Relaxed point defects in KNaZn2P2 (P-3m1)

Each is one defect in a periodic cell, named by the atoms that it adds and removes. Nearby atoms may have rearranged, and its site needn't be the most stable one. Unless it was free, the lattice is the bulk crystal's, which may come from another functional.

One interstitial P atom (K9Na9P19Zn18, charge +1, atomic moments summing to 1 μB), loosely relaxed in r2SCAN+rVV10:
55
Lattice="6.0387 -3.4864 -9.2109 0 6.9729 -9.2109 6.0387 3.4864 9.2109" pbc="T T T"
Na 6.02 3.217 -13.735
Zn 4.016 2.295 -11.777
Zn 8.061 2.295 -11.76
Zn 2.013 5.765 -11.778
Zn 6.056 5.787 -11.85
Zn 6.047 -1.194 -11.712
P 6.036 1.126 -11.7
P 4.027 4.612 -11.71
P 8.071 4.608 -11.653
Zn 10.078 5.768 -11.721
K 6.039 3.459 -9.208
K 4.024 6.938 -9.203
K 8.005 6.915 -9.221
P 5.899 -1.245 -7.488
P 4.028 2.282 -6.679
P 8.082 2.286 -6.692
P 10.076 5.745 -6.69
P 2.002 5.778 -6.675
P 6.037 5.78 -6.675
Zn 6.057 1.161 -6.613
Zn 4.031 4.62 -6.61
Zn 8.035 4.615 -6.619
P 6.253 -1.078 -5.427
Na 2 3.447 -4.566
Na 6.043 3.445 -4.567
Na 10.084 3.441 -4.569
Na 4.028 6.943 -4.557
Na 8.052 6.942 -4.589
Na 3.829 0.066 -4.521
Na 8.423 0.172 -4.478
Zn 4.036 2.298 -2.55
P 8.042 4.623 -2.552
Zn 6.036 5.773 -2.579
P 2.013 1.124 -2.501
Zn 8.049 2.304 -2.516
P 4.028 4.617 -2.534
P 6.043 8.088 -2.539
P 6.041 1.145 -2.436
P 10.08 1.136 -2.414
K 2.124 3.511 -0.076
K 9.894 3.587 -0.11
K 6.076 10.225 -0.098
K 6.036 3.459 -0.002
K 4.033 6.931 -0.006
K 8.058 6.943 -0.007
Zn 9.955 1.061 2.443
P 4.029 2.318 2.51
P 8.034 2.311 2.532
Zn 4.062 4.635 2.531
P 6.058 5.78 2.494
Zn 2.053 1.119 2.64
Zn 6.025 1.121 2.591
Zn 8.052 4.626 2.56
Zn 6.047 8.083 2.559
Na 6.04 3.473 4.639

One interstitial P atom (K9Na9P19Zn18, charge +3), loosely relaxed in r2SCAN+rVV10:
55
Lattice="6.0387 -3.4864 -9.2109 0 6.9729 -9.2109 6.0387 3.4864 9.2109" pbc="T T T"
Zn 3.969 4.608 -14.195
Na 6.433 3.29 -13.757
Zn 4.056 2.255 -11.903
P 4.066 4.625 -11.9
Zn 2.011 5.808 -11.896
Zn 6.124 5.822 -11.897
Zn 6.08 -1.187 -11.82
P 6.083 1.135 -11.8
P 8.1 4.618 -11.771
Zn 10.104 5.789 -11.809
Zn 8.108 2.289 -11.715
K 4.064 0.073 -9.373
K 0.132 6.901 -9.372
K 2.06 3.474 -9.298
K 6.065 3.47 -9.314
P 4.075 2.328 -6.81
P 2.068 5.792 -6.8
P 6.067 5.782 -6.839
Zn 6.061 1.183 -6.675
P 8.114 2.3 -6.737
Zn 4.063 4.635 -6.734
Zn 8.05 4.636 -6.687
P 5.911 -1.261 -6.465
P 10.104 6.003 -6.459
Na 8.188 0.04 -4.589
Na 10.098 3.345 -4.589
Na 2.092 3.495 -4.587
Na 6.039 3.483 -4.59
Na 7.65 6.698 -4.559
Na 4.055 6.92 -4.589
Na 4.091 0.412 -4.549
P 2.055 1.149 -2.574
P 10.104 1.138 -2.574
P 6.073 1.16 -2.557
Zn 8.093 2.301 -2.599
P 8.069 4.621 -2.57
P 6.065 8.099 -2.558
Zn 4.063 2.334 -2.493
P 4.055 4.627 -2.457
Zn 6.042 5.768 -2.48
K 8.03 -0.052 -0.153
K 4.057 -0.034 -0.097
K 2.022 3.441 -0.021
K 6.11 3.447 -0.013
K 4.07 6.986 -0.017
P 10.144 1.149 1.789
Zn 2.058 1.11 2.547
Zn 6.067 1.098 2.523
P 4.073 2.312 2.464
Zn 4.077 4.625 2.511
P 6.08 5.786 2.474
Zn 8.129 4.668 2.554
Zn 6.126 8.128 2.569
P 8.273 2.214 2.711
Na 5.979 3.511 4.617

One interstitial P atom (K9Na9P19Zn18, charge -1), loosely relaxed in r2SCAN+rVV10:
55
Lattice="6.0387 -3.4864 -9.2109 0 6.9729 -9.2109 6.0387 3.4864 9.2109" pbc="T T T"
Na 5.802 3.619 -13.769
Zn 5.995 -1.125 -11.774
Zn 4.002 2.329 -11.78
Zn 8.023 2.347 -11.821
Zn 6.026 5.832 -11.781
Zn 10.014 5.834 -11.774
P 3.994 4.669 -11.744
Zn 1.98 5.833 -11.727
P 5.998 1.179 -11.588
P 8.021 4.679 -11.581
K 8.017 -0.025 -9.173
K 5.958 3.538 -9.172
K 10.071 3.534 -9.173
P 1.977 5.838 -7.803
P 6 -1.156 -6.707
P 3.975 2.359 -6.7
P 8.017 2.352 -6.694
Zn 3.86 4.742 -6.712
P 5.981 5.846 -6.693
P 10.045 5.849 -6.709
Zn 5.995 1.182 -6.648
Zn 8.013 4.683 -6.644
P 1.961 5.835 -5.538
Na 8.019 -0.073 -4.662
Na 5.923 3.554 -4.663
Na 10.11 3.554 -4.663
Na 3.985 0.015 -4.612
Na 8.023 7.011 -4.614
Na 1.981 3.298 -4.535
Na 4.175 7.093 -4.539
Zn 8.021 2.344 -2.665
P 6.02 1.187 -2.588
P 10.018 1.19 -2.576
Zn 4.009 2.358 -2.569
P 8.021 4.654 -2.601
Zn 6.004 5.814 -2.571
P 1.98 1.185 -2.519
P 6.003 8.155 -2.518
P 4.008 4.664 -2.38
K 4.205 0.147 -0.126
K 11.83 0.142 -0.128
K 8.013 6.747 -0.13
K 8.016 0.039 -0.003
K 6.024 3.496 -0.007
K 10.012 3.499 -0.007
Zn 1.976 1.041 2.502
Zn 10.017 1.192 2.539
P 3.989 2.331 2.519
P 8.013 2.352 2.481
P 6.016 5.844 2.51
Zn 6.125 8.226 2.498
Zn 6.008 1.189 2.555
Zn 3.998 4.666 2.561
Zn 8.015 4.667 2.552
Na 6.005 3.511 4.606

One interstitial P atom (K9Na9P19Zn18, charge -3), relaxed in r2SCAN+rVV10:
55
Lattice="6.0387 -3.4864 -9.2109 0 6.9729 -9.2109 6.0387 3.4864 9.2109" pbc="T T T"
Na 6.149 3.552 -13.864
Zn 4.062 2.345 -11.756
P 6.068 1.121 -11.657
Zn 8.056 2.323 -11.727
P 4.018 4.69 -11.65
Zn 6.056 5.803 -11.722
Zn 10.063 5.807 -11.741
P 8.06 4.639 -11.646
K 4.059 -0.014 -9.213
K 2.01 3.521 -9.211
K 6.067 3.502 -9.163
K 10.038 3.504 -9.163
K 8.053 6.944 -9.168
K 8.052 0.418 -9.061
K 4.382 6.773 -9.065
K 11.712 6.768 -9.07
P 4.038 2.335 -6.862
P 2.012 5.82 -6.659
P 6.039 -1.16 -6.646
Zn 6.01 1.174 -6.618
Zn 4.022 4.624 -6.627
P 6.049 5.809 -6.551
P 8.044 2.344 -6.519
P 10.049 5.814 -6.534
Zn 8.048 4.655 -6.431
Na 8.048 -0.129 -4.654
Na 3.917 7.034 -4.656
Na 4.242 -0.12 -4.604
Na 2.01 3.731 -4.619
Na 5.868 3.387 -4.469
Na 10.23 3.394 -4.474
Na 8.054 7.178 -4.469
P 2.016 1.166 -3.843
P 10.116 1.153 -2.457
Zn 8.056 2.291 -2.542
P 8.054 4.647 -2.506
Zn 6.01 5.832 -2.542
P 6.061 8.179 -2.464
Zn 2.015 -0.757 -2.357
P 5.999 1.15 -2.432
Zn 0.34 2.13 -2.361
Zn 3.691 2.131 -2.357
P 4.006 4.607 -2.444
P 2.015 1.163 -0.78
K 6.01 3.477 0.004
Zn 2.01 1.158 1.833
P 8.048 2.318 2.348
P 6.016 5.825 2.364
Zn 6.056 1.181 2.589
Zn 10.038 1.185 2.589
P 4.016 2.323 2.556
Zn 4.038 4.664 2.596
Zn 6.033 8.115 2.589
Zn 8.05 4.65 2.946
Na 5.825 3.377 4.594

One interstitial P atom (K9Na9P19Zn18, charge -2, atomic moments summing to 0.5 μB), relaxed in r2SCAN+rVV10:
55
Lattice="6.0387 -3.4864 -9.2109 0 6.9729 -9.2109 6.0387 3.4864 9.2109" pbc="T T T"
Na 5.792 3.626 -13.768
Zn 8.022 2.349 -12.021
Zn 5.997 -1.115 -11.767
Zn 4.011 2.326 -11.772
Zn 6.034 5.827 -11.772
Zn 10.009 5.83 -11.769
P 3.999 4.666 -11.745
P 5.997 1.179 -11.55
P 8.021 4.679 -11.546
Zn 1.982 5.836 -11.525
K 8.019 -0.011 -9.172
K 5.973 3.527 -9.172
K 10.059 3.523 -9.174
P 1.975 5.836 -8.016
P 6.007 -1.166 -6.71
P 3.968 2.376 -6.711
P 8.014 2.351 -6.67
Zn 0.179 4.798 -6.732
Zn 3.766 4.797 -6.724
P 5.964 5.842 -6.7
P 10.057 5.846 -6.715
Zn 1.972 7.9 -6.727
Zn 5.98 1.175 -6.636
Zn 8.011 4.694 -6.635
P 1.968 5.833 -5.395
Na 8.019 -0.117 -4.672
Na 5.894 3.571 -4.672
Na 10.151 3.577 -4.672
Na 3.948 0.004 -4.591
Na 8.017 7.042 -4.591
Na 1.982 3.276 -4.548
Na 4.191 7.103 -4.546
Zn 8.024 2.342 -2.69
P 6.022 1.186 -2.598
P 10.022 1.19 -2.588
Zn 4.011 2.367 -2.559
P 8.025 4.653 -2.61
Zn 6.001 5.809 -2.563
P 1.981 1.192 -2.521
P 6.001 8.151 -2.524
P 4.01 4.663 -2.352
K 4.245 0.166 -0.121
K 11.791 0.163 -0.126
K 8.015 6.706 -0.127
K 8.016 0.045 0.002
K 6.023 3.496 -0.004
K 10.01 3.495 -0.004
Zn 10.015 1.192 2.536
P 3.973 2.319 2.516
P 8.008 2.355 2.475
Zn 8.011 4.674 2.537
P 6.016 5.864 2.503
Zn 6.001 1.188 2.553
Zn 4.006 4.66 2.576
Na 6.042 3.49 4.625

One interstitial K atom (K10Na9P18Zn18, charge +1), loosely relaxed in r2SCAN+rVV10:
55
Lattice="6.0387 -3.4864 -9.2109 0 6.9729 -9.2109 6.0387 3.4864 9.2109" pbc="T T T"
Zn 8.054 4.644 -14.868
Na 5.774 3.346 -13.818
P 8.048 4.649 -12.212
Zn 8.049 2.323 -12.026
Zn 6.034 5.812 -12.01
Zn 10.067 5.814 -12.015
Zn 6.033 -1.159 -11.772
P 6.024 1.166 -11.775
Zn 2.011 5.803 -11.758
Zn 4.001 2.31 -11.746
P 4.023 4.635 -11.742
K 8.031 0.486 -9.338
K 6.045 3.492 -9.259
K 4.43 6.734 -9.329
K 11.677 6.757 -9.325
K 4.052 -0.013 -9.197
K 2.011 3.521 -9.189
P 4.033 2.331 -6.766
P 8.054 2.342 -6.703
Zn 8.054 4.652 -6.66
P 6.056 5.808 -6.719
P 10.055 5.809 -6.712
Zn 6.027 1.154 -6.618
Zn 4.014 4.648 -6.62
P 6.051 -1.168 -6.515
P 2.018 5.832 -6.504
Na 3.963 0.037 -4.656
Na 2.016 3.415 -4.656
Na 8.047 0.293 -4.607
Na 6.044 3.49 -4.615
Na 10.059 3.49 -4.616
Na 4.289 6.827 -4.605
Na 8.051 6.965 -4.611
P 10.053 1.168 -2.556
Zn 4.028 2.328 -2.555
P 2.01 1.16 -2.527
P 6.042 1.167 -2.542
Zn 8.05 2.348 -2.538
P 8.046 4.647 -2.453
P 4.03 4.654 -2.542
Zn 6.057 5.798 -2.529
P 6.033 8.122 -2.524
K 8.052 -0.007 -0.052
K 6.007 3.473 0.02
K 4.026 6.974 -0.037
K 2.03 1.182 0.636
P 8.054 2.329 2.437
Zn 8.054 4.654 2.498
P 6.041 5.816 2.471
Zn 6.041 1.179 2.593
Zn 10.064 1.181 2.589
Zn 4.04 4.64 2.601
Zn 6.054 8.134 2.598
P 4.023 2.318 2.723
Na 6.112 3.525 4.561

One interstitial K atom (K10Na9P18Zn18, charge +2, atomic moments summing to 0.6 μB), relaxed in r2SCAN+rVV10:
55
Lattice="6.0387 -3.4864 -9.2109 0 6.9729 -9.2109 6.0387 3.4864 9.2109" pbc="T T T"
Zn 8.07 4.632 -14.825
Na 5.765 3.337 -13.808
P 8.05 4.647 -12.229
Zn 8.042 2.322 -12.04
Zn 6.025 5.82 -12.027
Zn 10.066 5.824 -12.031
Zn 6.031 -1.157 -11.773
P 6.024 1.165 -11.785
P 4.023 4.634 -11.757
Zn 2.007 5.808 -11.766
Zn 3.997 2.312 -11.743
K 8.036 0.49 -9.351
K 6.049 3.496 -9.281
K 4.434 6.731 -9.34
K 11.677 6.75 -9.341
K 4.051 -0.013 -9.209
K 2.011 3.525 -9.202
P 4.025 2.334 -6.755
P 8.052 2.349 -6.708
P 6.054 5.807 -6.715
P 10.05 5.807 -6.717
Zn 6.04 1.156 -6.611
Zn 4.026 4.644 -6.612
Zn 8.06 4.647 -6.649
P 6.037 -1.154 -6.516
P 2.013 5.839 -6.502
Na 3.948 0.048 -4.635
Na 8.048 0.306 -4.595
Na 2.013 3.408 -4.638
Na 6.048 3.493 -4.59
Na 10.053 3.494 -4.596
Na 4.304 6.818 -4.592
Na 8.051 6.959 -4.588
P 6.044 1.167 -2.554
P 10.054 1.169 -2.565
Zn 4.023 2.331 -2.557
P 4.031 4.654 -2.553
P 2.011 1.159 -2.527
Zn 8.046 2.352 -2.532
Zn 6.055 5.799 -2.527
P 6.033 8.12 -2.541
P 8.047 4.647 -2.45
K 8.047 -0.012 -0.073
K 4.022 6.973 -0.056
K 6.005 3.47 0.009
K 2.026 1.18 0.629
P 8.05 2.337 2.455
Zn 8.061 4.648 2.505
P 6.035 5.821 2.471
Zn 6.053 1.161 2.599
Zn 10.069 1.16 2.597
Zn 4.049 4.632 2.607
Zn 6.067 8.129 2.604
P 4.017 2.326 2.72
Na 6.117 3.534 4.577

One interstitial Na atom (K9Na10P18Zn18, charge +1), relaxed in r2SCAN+rVV10:
55
Lattice="6.0387 -3.4864 -9.2109 0 6.9729 -9.2109 6.0387 3.4864 9.2109" pbc="T T T"
Zn 8.054 4.647 -15.004
Na 5.799 3.357 -13.832
P 8.049 4.647 -12.256
Zn 8.05 2.328 -11.982
Zn 6.041 5.808 -11.983
Zn 10.061 5.809 -11.982
P 6.031 1.166 -11.788
Zn 4.004 2.31 -11.766
P 4.028 4.64 -11.752
Zn 6.036 -1.162 -11.718
Zn 2.011 5.808 -11.7
K 8.035 0.375 -9.302
K 6.045 3.487 -9.26
K 4.35 6.793 -9.305
K 11.749 6.808 -9.3
K 4.044 -0.009 -9.198
K 2.015 3.515 -9.193
P 6.081 -1.182 -6.672
P 4.031 2.331 -6.728
P 8.055 2.342 -6.722
Zn 8.055 4.651 -6.657
P 6.056 5.809 -6.727
P 10.056 5.81 -6.723
P 2.02 5.866 -6.666
Zn 6.033 1.15 -6.648
Zn 4.014 4.657 -6.65
Na 3.982 0.029 -4.644
Na 8.046 0.273 -4.623
Na 2.017 3.442 -4.647
Na 6.031 3.481 -4.623
Na 10.074 3.481 -4.628
Na 4.264 6.837 -4.617
Na 8.052 6.981 -4.62
P 6.041 1.16 -2.564
P 10.055 1.162 -2.583
Zn 8.05 2.348 -2.56
Zn 4.023 2.324 -2.494
P 8.046 4.648 -2.457
P 4.024 4.654 -2.542
Zn 6.055 5.798 -2.541
P 6.028 8.125 -2.526
P 2.008 1.159 -2.231
K 8.054 -0.001 -0.052
K 6.018 3.473 0.017
K 4.026 6.972 -0.036
Na 2.023 1.168 0.778
P 3.989 2.301 2.549
P 8.055 2.332 2.488
Zn 8.053 4.656 2.51
P 6.043 5.817 2.492
Zn 6.031 1.178 2.564
Zn 10.074 1.18 2.564
Zn 4.035 4.635 2.566
Zn 6.057 8.143 2.565
Na 6.085 3.516 4.571

P in place of one K atom (K8Na9P19Zn18, charge -4), relaxed in r2SCAN+rVV10:
54
Lattice="6.0387 -3.4864 -9.2109 0 6.9729 -9.2109 6.0387 3.4864 9.2109" pbc="T T T"
Na 6.045 3.249 -13.738
Zn 6.041 5.818 -12.254
Zn 2.001 5.809 -11.792
Zn 10.095 5.807 -11.783
Zn 4.043 2.306 -11.739
Zn 8.041 2.307 -11.739
P 6.041 1.062 -11.649
P 4.014 4.624 -11.61
P 8.078 4.626 -11.621
Zn 6.034 -1.508 -11.118
K 6.046 3.547 -9.238
P 6.022 -2.323 -8.852
Zn 4.438 -2.332 -7.013
Zn 7.626 -2.343 -7.032
P 4.049 2.275 -6.766
P 6.038 5.799 -6.75
P 8.025 2.283 -6.731
Zn 4.017 4.611 -6.635
Zn 8.061 4.619 -6.623
P 2.02 5.754 -6.553
Zn 6.039 1.019 -6.454
P 10.054 5.767 -6.525
P 6.036 -1.17 -5.595
Na 8.314 -0.071 -4.67
Na 3.767 -0.041 -4.677
Na 3.902 7.049 -4.697
Na 8.177 7.065 -4.699
Na 1.891 3.431 -4.558
Na 10.183 3.434 -4.559
Na 6.037 3.468 -4.605
P 2.049 1.146 -2.796
P 10.033 1.14 -2.808
Zn 6.045 5.808 -2.65
P 6.047 8.112 -2.705
Zn 4.049 2.282 -2.605
Zn 8.03 2.277 -2.612
P 4.041 4.629 -2.535
P 8.042 4.622 -2.511
P 6.034 1.137 -2.366
K 2.07 3.531 -0.058
K 6.031 3.468 -0.056
K 10.001 3.533 -0.066
K 3.792 0.002 -0.032
K 8.293 0.007 -0.033
K 4.108 7.094 -0.023
K 7.968 7.093 -0.029
P 3.944 2.273 2.367
P 8.113 2.28 2.356
P 6.033 5.794 2.384
Zn 6.031 1.183 2.451
Zn 4.027 4.602 2.49
Zn 8.038 4.609 2.468
Zn 6.033 8.139 2.518
Na 6.04 3.545 4.555

P in place of one K atom (K8Na9P19Zn18, charge -3, atomic moments summing to 0.5 μB), relaxed in r2SCAN+rVV10:
54
Lattice="6.0387 -3.4864 -9.2109 0 6.9729 -9.2109 6.0387 3.4864 9.2109" pbc="T T T"
Na 6.041 3.266 -13.784
Zn 6.042 5.792 -12.172
Zn 4.038 2.304 -11.772
Zn 8.043 2.303 -11.773
Zn 1.998 5.804 -11.773
Zn 10.09 5.8 -11.769
P 6.039 1.088 -11.681
P 4.013 4.62 -11.656
P 8.072 4.62 -11.66
Zn 6.039 -1.358 -11.149
K 3.869 6.955 -9.253
K 8.201 6.952 -9.251
K 6.042 3.507 -9.237
P 6.026 -2.051 -8.693
P 4.039 2.265 -6.757
P 8.043 2.272 -6.734
P 6.037 5.78 -6.742
Zn 4.015 4.598 -6.642
Zn 8.062 4.603 -6.64
P 2.019 5.744 -6.605
P 10.059 5.749 -6.588
Zn 6.042 1.024 -6.52
P 6.033 -1.178 -5.727
Na 3.909 7.033 -4.697
Na 8.17 7.04 -4.702
Na 3.798 -0.032 -4.644
Na 8.283 -0.047 -4.638
Na 1.893 3.411 -4.565
Na 6.041 3.436 -4.625
Na 10.183 3.414 -4.562
P 2.031 1.145 -2.693
P 10.049 1.139 -2.68
Zn 6.043 5.805 -2.664
Zn 4.041 2.285 -2.614
Zn 8.038 2.283 -2.611
P 4.04 4.627 -2.561
P 6.043 8.114 -2.647
P 8.04 4.626 -2.55
P 6.038 1.135 -2.45
K 6.034 3.453 -0.064
K 2.154 3.574 -0.073
K 9.919 3.575 -0.082
K 4.094 7.058 -0.032
K 7.985 7.057 -0.033
Zn 1.714 1.13 2.227
Zn 10.351 1.139 2.239
P 3.956 2.26 2.387
P 8.105 2.266 2.371
P 6.036 5.774 2.409
Zn 6.032 1.157 2.471
Zn 4.034 4.589 2.494
Zn 8.039 4.594 2.482
Zn 6.036 8.119 2.509
Na 6.04 3.548 4.605

P in place of one Na atom (K9Na8P19Zn18, charge +2), relaxed in r2SCAN+rVV10:
54
Lattice="6.0387 -3.4864 -9.2109 0 6.9729 -9.2109 6.0387 3.4864 9.2109" pbc="T T T"
P 5.358 3.87 -14.048
P 4.14 4.571 -12.247
Zn 2.006 5.815 -11.973
Zn 4.069 2.197 -11.886
Zn 6.173 5.829 -11.884
Zn 8.018 2.342 -11.838
Zn 6.074 -1.208 -11.724
P 6.071 1.103 -11.662
P 8.12 4.641 -11.668
Zn 10.124 5.799 -11.72
K 6.111 3.445 -9.211
K 0.064 6.945 -9.198
P 2.105 5.763 -6.813
P 4.053 2.296 -6.722
Zn 4.1 4.613 -6.682
P 6.086 5.818 -6.74
P 8.092 2.307 -6.589
P 5.989 -1.312 -6.395
Zn 6.049 1.168 -6.435
Zn 8.049 4.64 -6.433
P 10.166 5.954 -6.4
Na 8.218 -0.022 -4.554
Na 3.94 0.147 -4.621
Na 10.161 3.352 -4.556
Na 2.046 3.497 -4.584
Na 4.039 6.937 -4.588
Na 7.881 6.981 -4.625
Na 6.004 3.506 -4.545
P 6.05 1.155 -2.592
Zn 4.046 2.342 -2.58
Zn 8.081 2.302 -2.588
P 8.057 4.632 -2.602
Zn 6.035 5.785 -2.573
P 2.058 1.131 -2.515
P 4.013 4.656 -2.521
P 6.09 8.107 -2.49
P 10.097 1.14 -2.45
K 4.066 -0.013 -0.065
K 8.088 6.942 -0.057
K 8.033 0 -0.025
K 2.028 3.491 0.007
K 6.027 3.496 -0.046
K 10.05 3.514 -0.027
K 4.036 6.969 0.015
Zn 5.979 1.157 2.521
Zn 9.877 1.283 2.454
P 3.99 2.321 2.473
P 7.939 2.402 2.455
Zn 8.033 4.719 2.534
P 6.028 5.856 2.49
Zn 2.043 1.063 2.635
Zn 4.056 4.635 2.567
Zn 6.14 8.169 2.64
Na 5.989 3.517 4.588

P in place of one Na atom (K9Na8P19Zn18, charge -4), relaxed in r2SCAN+rVV10:
54
Lattice="6.0387 -3.4864 -9.2109 0 6.9729 -9.2109 6.0387 3.4864 9.2109" pbc="T T T"
P 6.047 1.341 -13.188
Zn 6.047 5.763 -11.92
Zn 2.044 5.894 -11.827
Zn 10.049 5.891 -11.823
Zn 6.042 -0.622 -11.723
Zn 4.388 2.236 -11.705
Zn 7.702 2.228 -11.695
P 4.024 4.671 -11.713
P 8.069 4.668 -11.708
P 6.044 1.245 -10.092
K 6.036 -3.39 -9.307
K 6.044 3.977 -9.163
Zn 6.04 1.194 -7.475
P 2.045 5.845 -7.023
P 10.026 5.847 -7.003
P 6.041 -1.103 -6.751
P 4.03 2.36 -6.731
P 8.045 2.355 -6.738
Zn 4.002 4.694 -6.725
Zn 8.064 4.697 -6.72
P 6.034 5.868 -6.594
Na 6.038 3.39 -4.751
Na 4.147 0.078 -4.742
Na 7.948 0.068 -4.743
Na 2.196 3.436 -4.707
Na 9.892 3.446 -4.719
Na 3.796 6.908 -4.554
Na 8.275 6.92 -4.558
Zn 6.044 5.818 -2.651
P 6.053 1.157 -2.552
P 10.105 1.272 -2.567
Zn 4.056 2.348 -2.623
Zn 8.047 2.356 -2.648
P 8.106 4.68 -2.552
P 6.047 8.182 -2.598
P 1.995 1.271 -2.545
P 3.989 4.671 -2.525
K 4.064 0.069 -0.053
K 8.023 0.072 -0.052
K 6.043 3.492 -0.051
K 4 6.987 -0.091
K 8.087 6.98 -0.101
K 2.344 3.311 0.056
K 9.729 3.306 0.051
P 6.037 5.858 2.276
Zn 4.051 4.693 2.508
Zn 8.022 4.7 2.509
Zn 1.945 1.136 2.562
Zn 10.127 1.142 2.565
P 4.02 2.342 2.575
P 8.056 2.352 2.593
Zn 6.037 1.213 2.711
Zn 6.042 8.261 2.851
Na 6.044 3.732 4.655

P in place of one Na atom (K9Na8P19Zn18, charge -3, atomic moments summing to 0.5 μB), relaxed in r2SCAN+rVV10:
54
Lattice="6.0387 -3.4864 -9.2109 0 6.9729 -9.2109 6.0387 3.4864 9.2109" pbc="T T T"
P 6.053 1.345 -13.142
Zn 6.047 5.777 -11.903
Zn 6.049 -0.767 -11.809
Zn 4.282 2.302 -11.807
Zn 7.817 2.292 -11.789
Zn 2.028 5.888 -11.821
Zn 10.058 5.889 -11.821
P 4.018 4.693 -11.728
P 8.074 4.686 -11.726
P 6.043 1.236 -10.465
K 6.039 -3.387 -9.299
K 2.052 3.495 -9.312
K 6.044 3.847 -9.151
Zn 6.037 1.19 -6.952
P 2.041 5.835 -6.983
P 10.033 5.838 -6.971
P 6.038 -1.126 -6.726
P 4.019 2.363 -6.726
P 8.058 2.365 -6.741
Zn 4.014 4.703 -6.717
Zn 8.055 4.708 -6.717
P 6.035 5.87 -6.635
Na 4.081 0.039 -4.67
Na 8 0.035 -4.675
Na 2.2 3.443 -4.723
Na 9.892 3.449 -4.732
Na 6.041 3.466 -4.682
Na 3.87 6.939 -4.579
Na 8.207 6.947 -4.581
P 1.999 1.263 -2.567
P 10.099 1.264 -2.58
Zn 4.051 2.358 -2.613
Zn 8.049 2.364 -2.625
P 3.998 4.681 -2.553
P 8.103 4.687 -2.569
Zn 6.049 5.83 -2.645
P 6.042 8.182 -2.597
P 6.049 1.17 -2.544
K 4.054 0.068 -0.054
K 8.029 0.071 -0.054
K 6.042 3.498 -0.056
K 4 6.988 -0.097
K 2.244 3.372 0.078
K 9.839 3.368 0.075
P 6.037 5.853 2.286
Zn 4.054 4.68 2.516
Zn 8.018 4.682 2.518
Zn 1.958 1.131 2.591
Zn 10.111 1.137 2.595
P 4.013 2.34 2.551
P 8.057 2.345 2.563
Zn 6.033 1.216 2.664
Zn 6.039 8.235 2.767
Na 6.04 3.677 4.628

K in place of one P atom (K10Na9P17Zn18, charge +2), relaxed in r2SCAN+rVV10:
54
Lattice="6.0387 -3.4864 -9.2109 0 6.9729 -9.2109 6.0387 3.4864 9.2109" pbc="T T T"
Na 6.036 3.355 -13.866
Zn 6.034 5.734 -11.944
Zn 4.044 2.307 -11.769
Zn 8.042 2.308 -11.776
P 4.019 4.621 -11.766
Zn 6.041 -1.198 -11.714
P 8.05 4.625 -11.746
Zn 2.013 5.796 -11.735
Zn 10.062 5.8 -11.726
P 6.042 1.12 -11.587
K 4.049 6.919 -9.27
K 8.03 6.922 -9.268
K 6.042 3.445 -9.178
K 10.009 3.448 -9.192
K 2.066 3.452 -9.187
K 6.076 -0.036 -7.726
P 6.041 5.792 -6.794
P 2.023 5.693 -6.719
P 10.063 5.702 -6.747
P 4.066 2.229 -6.56
Zn 4.051 4.571 -6.634
Zn 8.041 4.585 -6.644
P 8 2.255 -6.502
Zn 6.013 1.683 -5.333
Na 3.789 -0.183 -4.586
Na 8.279 -0.176 -4.567
Na 1.933 3.474 -4.628
Na 10.142 3.477 -4.622
Na 4.04 6.976 -4.592
Na 8.052 6.972 -4.598
Na 6.066 4.15 -4.516
P 6.043 1.132 -2.983
Zn 4.031 2.343 -2.802
Zn 8.056 2.346 -2.786
P 4.053 4.676 -2.58
P 8.032 4.68 -2.564
P 2.031 1.15 -2.521
P 10.05 1.151 -2.495
P 6.035 8.167 -2.463
Zn 6.044 5.892 -2.441
K 2.429 3.461 -0.225
K 9.674 3.477 -0.197
K 6.029 3.432 -0.052
K 6.054 10.357 0.006
P 6.027 5.731 2.437
Zn 6.039 1.125 2.528
P 3.979 2.271 2.481
P 8.088 2.274 2.474
Zn 6.038 8.044 2.513
Zn 2.016 1.003 2.59
Zn 10.067 1.013 2.565
Zn 4.004 4.609 2.639
Zn 8.043 4.608 2.631
Na 6.034 3.452 4.634

K in place of one P atom (K10Na9P17Zn18, charge +4), relaxed in r2SCAN+rVV10:
54
Lattice="6.0387 -3.4864 -9.2109 0 6.9729 -9.2109 6.0387 3.4864 9.2109" pbc="T T T"
Na 6.062 3.124 -13.747
Zn 6.039 5.768 -12.106
P 4.025 4.642 -12.012
P 8.048 4.642 -11.95
Zn 4.031 2.318 -11.808
Zn 8.049 2.313 -11.777
Zn 2.003 5.804 -11.769
Zn 10.075 5.809 -11.753
Zn 6.043 -1.17 -11.711
P 6.037 1.139 -11.696
K 2.112 3.492 -9.26
K 6.041 3.421 -9.234
K 9.976 3.485 -9.249
P 2.004 5.703 -6.793
P 10.078 5.692 -6.796
P 6.041 5.841 -6.755
P 4.081 2.284 -6.7
P 8.015 2.276 -6.702
Zn 4.071 4.618 -6.663
Zn 8.004 4.61 -6.657
Zn 9.347 7.738 -6.658
Zn 2.72 7.762 -6.672
K 5.999 -1.171 -6.468
Zn 6.053 1.727 -5.604
Na 8.467 0.025 -4.552
Na 3.603 0.054 -4.55
Na 1.974 3.496 -4.578
Na 10.118 3.49 -4.58
Na 6.017 4.076 -4.433
Na 4.186 6.903 -4.388
Na 7.863 6.897 -4.398
P 6.039 1.164 -3.205
Zn 4.021 2.352 -2.717
Zn 8.06 2.352 -2.73
P 10.06 1.168 -2.463
P 4.032 4.661 -2.463
P 8.042 4.664 -2.503
P 2.019 1.165 -2.448
Zn 6.039 5.853 -2.352
P 6.036 8.149 -2.427
K 4.182 -0.06 -0.258
K 7.905 -0.05 -0.25
K 2.118 3.535 -0.08
K 6.044 3.475 -0.081
K 9.951 3.552 -0.101
K 6.044 10.366 -0.077
P 4.118 2.46 2.416
P 7.981 2.456 2.419
P 6.051 5.815 2.416
Zn 6.042 1.159 2.537
Zn 6.042 8.073 2.489
Zn 4.034 4.778 2.574
Zn 8.065 4.779 2.567
Na 6.041 3.537 4.65
